Relaxed point defects in Nb3AlC2 (P63/mmc)

Each is one defect in a periodic cell, named by the atoms that it adds and removes. Nearby atoms may have rearranged, and its site needn't be the most stable one. Unless it was free, the lattice is the bulk crystal's, which may come from another functional.

Zr in place of one C atom (Al18C35Nb54Zr), relaxed in r2SCAN:
108
Lattice="-4.6688 -8.0865 0 -9.3375 0 0 0 0 -19.2218" pbc="T T T"
Nb -12.443 -5.444 -19.209
Nb -6.231 -5.447 -19.199
Nb -9.336 -0.059 -19.204
C -12.446 -7.241 -17.892
C -9.341 -7.239 -17.915
C -6.229 -7.245 -17.897
C -10.892 -4.542 -17.909
C -7.788 -4.543 -17.906
C -4.671 -4.541 -17.9
C -9.338 -1.854 -17.899
C -6.227 -1.847 -17.916
C -3.113 -1.849 -17.914
Nb -10.89 -6.342 -16.672
Nb -7.785 -6.344 -16.671
Nb -4.67 -6.342 -16.66
Nb -9.338 -3.649 -16.682
Nb -6.225 -3.646 -16.67
Nb -3.113 -3.646 -16.671
Nb -7.779 -0.955 -16.671
Nb -4.669 -0.955 -16.68
Nb -1.56 -0.956 -16.669
Al -12.447 -5.439 -14.44
Al -9.334 -5.421 -14.441
Al -6.229 -5.437 -14.441
Al -10.878 -2.754 -14.442
Al -7.796 -2.752 -14.442
Al -4.672 -2.739 -14.442
Al -9.338 -0.048 -14.441
Al -6.216 -0.047 -14.444
Al -3.122 -0.049 -14.442
Nb -10.888 -6.338 -12.222
Nb -7.783 -6.338 -12.219
Nb -4.668 -6.332 -12.198
Nb -9.336 -3.64 -12.185
Nb -6.222 -3.638 -12.219
Nb -3.114 -3.635 -12.22
Nb -7.777 -0.942 -12.222
Nb -4.669 -0.947 -12.207
Nb -1.557 -0.942 -12.221
C -12.441 -7.23 -11.001
C -9.337 -7.233 -10.982
C -6.231 -7.234 -10.993
C -10.903 -4.541 -10.989
C -7.771 -4.543 -10.986
C -4.669 -4.539 -10.989
C -9.334 -1.808 -10.992
C -6.227 -1.838 -10.985
C -3.109 -1.836 -10.987
Nb -12.386 -5.41 -9.729
Nb -6.284 -5.409 -9.718
Nb -7.779 -2.726 -9.653
Nb -4.665 -2.745 -9.661
Nb -9.339 -0.076 -9.71
Nb -6.229 -0.036 -9.661
Nb -3.112 -0.038 -9.662
Nb -9.343 -5.443 -9.638
Nb -10.883 -2.723 -9.648
C -6.255 -3.623 -8.363
C -3.087 -3.607 -8.371
C -1.541 -0.943 -8.352
C -10.895 -6.332 -8.334
C -7.806 -6.349 -8.335
C -9.339 -3.631 -8.312
C -7.765 -0.955 -8.349
C -4.672 -0.942 -8.332
Nb -12.476 -7.26 -7.192
Nb -6.223 -7.235 -7.184
Zr -4.657 -4.652 -7.162
Nb -9.369 -7.234 -7.054
Nb -7.786 -4.554 -7.118
Nb -10.915 -4.53 -7.104
Nb -6.206 -1.854 -7.078
Nb -9.313 -1.803 -7.111
Nb -3.103 -1.842 -7.084
Al -7.531 -7.446 -4.87
Al -10.724 -2.626 -4.853
Al -6.989 -0.203 -4.87
Al -4.898 -8.025 -4.845
Al -12.332 -5.726 -4.83
Al -9.363 -5.324 -4.846
Al -6.055 -5.266 -4.8
Nb -3.994 -3.342 -4.811
Al -7.77 -2.895 -4.847
Al -4.694 -0.968 -4.841
Nb -9.364 -7.232 -2.63
Nb -7.789 -4.553 -2.571
Nb -10.925 -4.533 -2.601
Nb -9.32 -1.824 -2.58
Nb -6.218 -1.841 -2.61
Nb -3.107 -1.838 -2.602
Nb -12.485 -7.248 -2.498
Nb -6.219 -7.223 -2.508
Nb -4.668 -4.595 -2.5
C -9.344 -3.643 -1.357
C -7.803 -6.351 -1.329
C -4.675 -6.36 -1.266
C -10.898 -6.332 -1.337
C -6.235 -3.643 -1.332
C -3.113 -3.63 -1.325
C -7.768 -0.967 -1.326
C -1.543 -0.953 -1.322
C -4.673 -0.945 -1.342
Nb -9.346 -5.444 -0.021
Nb -10.889 -2.744 -0.018
Nb -7.779 -2.745 -0.015
Nb -4.67 -2.746 -0.018
Nb -6.223 -0.05 -0.016
Nb -3.12 -0.052 -0.011

Ta in place of one Nb atom (Al18C36Nb53Ta), relaxed in r2SCAN:
108
Lattice="-4.6688 -8.0865 0 -9.3375 0 0 0 0 -19.2218" pbc="T T T"
Nb -9.336 -5.39 -19.219
C -12.456 -7.192 -17.906
C -9.335 -7.187 -17.898
C -6.215 -7.192 -17.906
C -10.892 -4.491 -17.898
C -7.779 -4.491 -17.897
C -4.666 -4.49 -17.897
C -9.336 -1.786 -17.906
C -6.222 -1.796 -17.897
C -3.111 -1.796 -17.898
Nb -10.893 -6.289 -16.657
Nb -7.777 -6.289 -16.657
Nb -4.666 -6.287 -16.654
Nb -9.335 -3.591 -16.657
Nb -6.223 -3.593 -16.656
Nb -3.11 -3.593 -16.656
Nb -7.778 -0.898 -16.654
Nb -4.666 -0.896 -16.656
Nb -1.555 -0.898 -16.654
Al -14.004 -8.085 -14.415
Al -10.892 -8.085 -14.416
Al -7.78 -8.085 -14.416
Al -12.448 -5.391 -14.416
Al -9.336 -5.39 -14.418
Al -6.224 -5.391 -14.415
Al -10.892 -2.695 -14.416
Al -7.781 -2.695 -14.415
Al -4.668 -2.695 -14.415
Nb -10.891 -6.288 -12.175
Nb -7.779 -6.288 -12.175
Nb -4.666 -6.288 -12.175
Nb -9.335 -3.593 -12.175
Nb -6.223 -3.593 -12.175
Nb -3.11 -3.593 -12.175
Nb -7.779 -0.897 -12.175
Nb -4.666 -0.897 -12.175
Nb -1.554 -0.897 -12.175
C -12.447 -7.187 -10.934
C -9.335 -7.187 -10.933
C -6.222 -7.187 -10.933
C -10.891 -4.491 -10.933
C -7.779 -4.491 -10.933
C -4.666 -4.491 -10.933
C -9.335 -1.796 -10.933
C -6.222 -1.796 -10.933
C -3.11 -1.796 -10.933
Nb -14.004 -8.085 -9.61
Nb -10.891 -8.085 -9.61
Nb -7.779 -8.085 -9.61
Nb -12.447 -5.39 -9.61
Nb -9.335 -5.39 -9.61
Nb -6.222 -5.39 -9.61
Nb -10.891 -2.694 -9.61
Nb -7.779 -2.694 -9.61
Nb -4.666 -2.694 -9.61
C -10.891 -6.288 -8.287
C -7.779 -6.288 -8.287
C -4.666 -6.288 -8.287
C -9.335 -3.593 -8.287
C -6.223 -3.593 -8.287
C -3.11 -3.593 -8.287
C -7.779 -0.897 -8.287
C -4.666 -0.897 -8.287
C -1.554 -0.897 -8.287
Nb -12.447 -7.187 -7.045
Nb -9.335 -7.187 -7.045
Nb -6.222 -7.187 -7.045
Nb -10.891 -4.491 -7.045
Nb -7.779 -4.491 -7.045
Nb -4.666 -4.491 -7.045
Nb -9.335 -1.796 -7.045
Nb -6.222 -1.796 -7.045
Nb -3.11 -1.796 -7.045
Al -14.004 -8.085 -4.805
Al -9.337 -5.391 -4.805
Al -6.223 -5.39 -4.804
Al -3.112 -5.389 -4.805
Al -7.779 -2.694 -4.804
Al -4.666 -2.694 -4.802
Al -1.555 -2.693 -4.804
Al -6.223 0 -4.805
Al -3.11 0 -4.804
Nb -12.447 -7.186 -2.566
Nb -9.335 -7.187 -2.564
Nb -6.224 -7.186 -2.566
Nb -10.892 -4.491 -2.564
Nb -7.779 -4.491 -2.564
Nb -4.666 -4.493 -2.563
Nb -9.335 -1.797 -2.566
Nb -6.224 -1.795 -2.563
Nb -3.108 -1.795 -2.563
C -10.891 -6.288 -1.322
C -7.779 -6.287 -1.322
C -4.666 -6.298 -1.314
C -9.335 -3.593 -1.322
C -6.223 -3.593 -1.322
C -3.11 -3.593 -1.322
C -7.787 -0.892 -1.314
C -4.667 -0.897 -1.322
C -1.545 -0.892 -1.314
Ta -14.004 -8.085 0.002
Nb -10.89 -8.085 0.001
Nb -7.781 -8.085 0
Nb -12.447 -5.388 0.001
Nb -6.224 -5.388 0.001
Nb -10.893 -2.696 0
Nb -7.778 -2.696 0.001
Nb -4.667 -2.694 0.001

Ta in place of one Al atom (Al17C36Nb54Ta), relaxed in r2SCAN:
108
Lattice="-4.6688 -8.0865 0 -9.3375 0 0 0 0 -19.2218" pbc="T T T"
Nb -9.341 -5.393 -19.218
C -12.45 -7.188 -17.916
C -9.345 -7.186 -17.895
C -6.237 -7.193 -17.916
C -10.896 -4.501 -17.895
C -7.779 -4.492 -17.897
C -4.667 -4.479 -17.914
C -9.347 -1.805 -17.916
C -6.212 -1.802 -17.914
C -3.108 -1.794 -17.904
Nb -7.787 -6.294 -16.669
Nb -4.68 -6.287 -16.696
Nb -9.344 -3.597 -16.669
Nb -6.226 -3.595 -16.658
Nb -3.113 -3.591 -16.657
Nb -7.785 -0.909 -16.696
Nb -4.667 -0.901 -16.657
Nb -1.558 -0.9 -16.68
Nb -10.917 -6.303 -16.639
Al -7.716 -8.082 -14.415
Ta -13.787 -7.96 -14.416
Al -9.33 -5.387 -14.416
Al -6.191 -5.423 -14.415
Al -3.182 -5.347 -14.416
Al -4.666 -2.694 -14.416
Al -10.857 -2.642 -14.415
Al -7.791 -2.65 -14.415
Al -6.222 -0.082 -14.416
Nb -10.916 -6.302 -12.193
Nb -7.786 -6.293 -12.162
Nb -9.343 -3.596 -12.162
Nb -6.225 -3.594 -12.174
Nb -3.112 -3.591 -12.174
Nb -4.666 -0.899 -12.174
Nb -1.556 -0.899 -12.15
Nb -4.678 -6.285 -12.135
Nb -7.782 -0.909 -12.135
C -12.448 -7.187 -10.914
C -9.344 -7.185 -10.936
C -6.235 -7.191 -10.915
C -10.894 -4.499 -10.936
C -7.777 -4.49 -10.934
C -4.665 -4.477 -10.916
C -9.346 -1.804 -10.915
C -6.21 -1.801 -10.916
C -3.106 -1.793 -10.927
Nb -10.885 -8.084 -9.601
Nb -7.784 -8.083 -9.595
Nb -12.444 -5.385 -9.601
Nb -9.339 -5.392 -9.613
Nb -6.228 -5.385 -9.595
Nb -10.892 -2.7 -9.595
Nb -7.778 -2.7 -9.595
Nb -4.663 -2.692 -9.61
Nb -0.001 0 -9.598
C -10.891 -6.288 -8.28
C -7.782 -6.289 -8.279
C -4.667 -6.286 -8.275
C -9.338 -3.595 -8.279
C -6.221 -3.592 -8.279
C -3.11 -3.594 -8.276
C -7.777 -0.899 -8.275
C -4.668 -0.897 -8.276
C -1.559 -0.9 -8.276
Nb -12.449 -7.187 -7.041
Nb -9.336 -7.185 -7.042
Nb -6.222 -7.188 -7.038
Nb -10.891 -4.492 -7.042
Nb -7.778 -4.491 -7.045
Nb -4.667 -4.491 -7.04
Nb -9.336 -1.795 -7.038
Nb -6.223 -1.796 -7.04
Nb -3.111 -1.796 -7.042
Al -10.892 -8.085 -4.805
Al -12.448 -5.39 -4.805
Al -9.335 -5.389 -4.805
Al -6.226 -5.389 -4.805
Al -7.78 -2.697 -4.805
Al -4.668 -2.695 -4.805
Al -1.557 -2.696 -4.805
Al -3.114 0 -4.805
Al 0.001 0 -4.805
Nb -12.45 -7.188 -2.568
Nb -9.338 -7.187 -2.567
Nb -6.224 -7.189 -2.571
Nb -10.892 -4.493 -2.567
Nb -7.78 -4.492 -2.564
Nb -4.669 -4.492 -2.569
Nb -9.338 -1.796 -2.571
Nb -6.225 -1.797 -2.569
Nb -3.113 -1.797 -2.568
C -10.893 -6.289 -1.329
C -7.784 -6.291 -1.33
C -4.669 -6.287 -1.334
C -9.34 -3.596 -1.33
C -6.223 -3.593 -1.33
C -3.113 -3.595 -1.334
C -7.78 -0.9 -1.334
C -4.67 -0.898 -1.334
C -1.56 -0.901 -1.333
Nb -10.887 -8.085 -0.008
Nb -7.786 -8.084 -0.014
Nb -12.445 -5.386 -0.008
Nb -6.229 -5.386 -0.014
Nb -10.894 -2.701 -0.014
Nb -7.779 -2.701 -0.014
Nb -4.665 -2.694 0.001
Nb -0.002 -0.001 -0.011

Ta in place of one C atom (Al18C35Nb54Ta), relaxed in r2SCAN:
108
Lattice="-4.6688 -8.0865 0 -9.3375 0 0 0 0 -19.2218" pbc="T T T"
Nb -4.718 -8.066 -19.207
Nb -6.275 -5.362 -19.211
Nb -3.154 -5.361 -19.216
C -12.493 -7.167 -17.904
C -9.382 -7.163 -17.917
C -6.275 -7.164 -17.902
C -10.936 -4.467 -17.913
C -7.83 -4.465 -17.904
C -4.712 -4.464 -17.898
C -9.385 -1.778 -17.913
C -6.269 -1.775 -17.92
C -3.158 -1.776 -17.919
Nb -10.938 -6.265 -16.673
Nb -7.832 -6.265 -16.671
Nb -4.714 -6.265 -16.663
Nb -9.386 -3.567 -16.686
Nb -6.273 -3.564 -16.674
Nb -3.156 -3.566 -16.676
Nb -7.827 -0.874 -16.674
Nb -4.717 -0.871 -16.681
Nb -1.605 -0.875 -16.675
Al -10.938 -8.066 -14.44
Al -7.828 -8.065 -14.44
Al -4.712 -8.068 -14.439
Al -6.271 -5.364 -14.439
Al -3.154 -5.362 -14.439
Al -9.384 -5.343 -14.439
Al -7.842 -2.678 -14.439
Al -4.71 -2.667 -14.441
Al -1.583 -2.675 -14.439
Nb -10.936 -6.265 -12.213
Nb -7.826 -6.264 -12.214
Nb -4.711 -6.264 -12.195
Nb -9.382 -3.565 -12.172
Nb -6.268 -3.563 -12.212
Nb -3.156 -3.563 -12.213
Nb -7.825 -0.87 -12.21
Nb -4.713 -0.872 -12.205
Nb -1.601 -0.871 -12.209
C -12.492 -7.164 -10.986
C -9.377 -7.163 -10.978
C -6.272 -7.163 -10.985
C -10.95 -4.473 -10.976
C -7.805 -4.473 -10.975
C -4.709 -4.461 -10.994
C -9.381 -1.754 -10.97
C -6.267 -1.773 -10.974
C -3.156 -1.771 -10.973
Nb -10.938 -8.059 -9.658
Nb -7.819 -8.062 -9.655
Nb -6.303 -5.347 -9.707
Nb -3.117 -5.336 -9.712
Nb -4.709 -2.678 -9.651
Nb -0.045 -0.016 -9.696
Nb -9.373 -5.367 -9.635
Nb -7.814 -2.66 -9.631
Nb -1.607 -2.669 -9.63
C -10.922 -6.28 -8.348
C -7.815 -6.256 -8.343
C -9.381 -3.571 -8.301
C -3.152 -3.573 -8.331
C -6.268 -3.545 -8.333
C -7.819 -0.873 -8.326
C -4.709 -0.879 -8.329
C -1.622 -0.887 -8.328
Ta -12.545 -7.114 -7.203
Nb -6.223 -7.149 -7.19
Nb -4.735 -4.525 -7.205
Nb -9.374 -7.16 -7.085
Nb -10.951 -4.504 -7.094
Nb -7.782 -4.469 -7.108
Nb -9.395 -1.754 -7.095
Nb -6.258 -1.745 -7.057
Nb -3.17 -1.808 -7.044
Al -13.771 -7.96 -4.851
Nb -11.132 -7.194 -4.86
Al -5.154 -3.243 -4.891
Al -10.853 -2.788 -4.851
Al -2.354 -0.155 -4.882
Al -6.338 -5.593 -4.837
Al -9.207 -5.293 -4.85
Al -3.365 -5.172 -4.85
Al -7.928 -2.62 -4.845
Al -4.706 -0.854 -4.831
Nb -9.365 -7.161 -2.596
Nb -10.944 -4.507 -2.61
Nb -7.8 -4.467 -2.581
Nb -9.393 -1.77 -2.594
Nb -6.254 -1.771 -2.622
Nb -3.159 -1.801 -2.636
Nb -6.247 -7.165 -2.52
Nb -12.533 -7.139 -2.509
Nb -4.735 -4.494 -2.51
C -9.386 -3.572 -1.366
C -10.924 -6.276 -1.328
C -7.819 -6.257 -1.325
C -4.729 -6.262 -1.274
C -3.15 -3.579 -1.343
C -6.276 -3.55 -1.335
C -7.826 -0.885 -1.342
C -4.71 -0.88 -1.346
C -1.616 -0.887 -1.336
Nb -10.937 -8.065 -0.02
Nb -7.829 -8.068 -0.015
Nb -9.377 -5.364 -0.02
Nb -7.823 -2.669 -0.024
Nb -4.711 -2.67 -0.022
Nb -1.605 -2.677 -0.028
